Relaxed crystal structures

KFeTi3O8 (Cm), relaxed in r2SCAN+U:
{"group": "Cm", "cell": {"a": 14.175, "b": 2.996, "c": 10.12, "beta": 134.58}, "sites": [["K", "2a", 0, 0, 0], ["Fe", "2a", 0.1486, 0, 0.8161], ["Ti", "2a", 0.3326, 0, 0.4859], ["Ti", "2a", 0.6617, 0, 0.5194], ["Ti", "2a", 0.8414, 0, 0.175], ["O", "2a", 0.0397, 0, 0.3807], ["O", "2a", 0.2943, 0, 0.6403], ["O", "2a", 0.3311, 0, 0.2935], ["O", "2a", 0.3512, 0, 0.0598], ["O", "2a", 0.6556, 0, 0.96], ["O", "2a", 0.6695, 0, 0.7103], ["O", "2a", 0.7015, 0, 0.3601], ["O", "2a", 0.9541, 0, 0.6209]]}

KFeO2 (Fd-3m), relaxed in r2SCAN+U:
{"group": "Fd-3m", "origin": 1, "cell": {"a": 8.455}, "sites": [["Fe", "8a", 0, 0, 0], ["K", "8b", 0.5, 0.5, 0.5], ["O", "16c", 0.125, 0.125, 0.125]]}

KFeO2 (P41212), relaxed in r2SCAN+U:
{"group": "P4_12_12", "cell": {"a": 5.675, "c": 8.029}, "sites": [["Fe", "4a", 0.2971, 0.2971, 0], ["K", "4a", 0.7241, 0.7241, 0], ["O", "8b", 0.2399, 0.1132, 0.1883]]}

KFeO2 (P212121), relaxed in r2SCAN+U:
{"group": "P2_12_12_1", "cell": {"a": 5.685, "b": 5.715, "c": 7.875}, "sites": [["K", "4a", 0.092, 0.2235, 0.1346], ["Fe", "4a", 0.0627, 0.2808, 0.6236], ["O", "4a", 0.0421, 0.0762, 0.8073], ["O", "4a", 0.121, 0.6922, 0.0621]]}
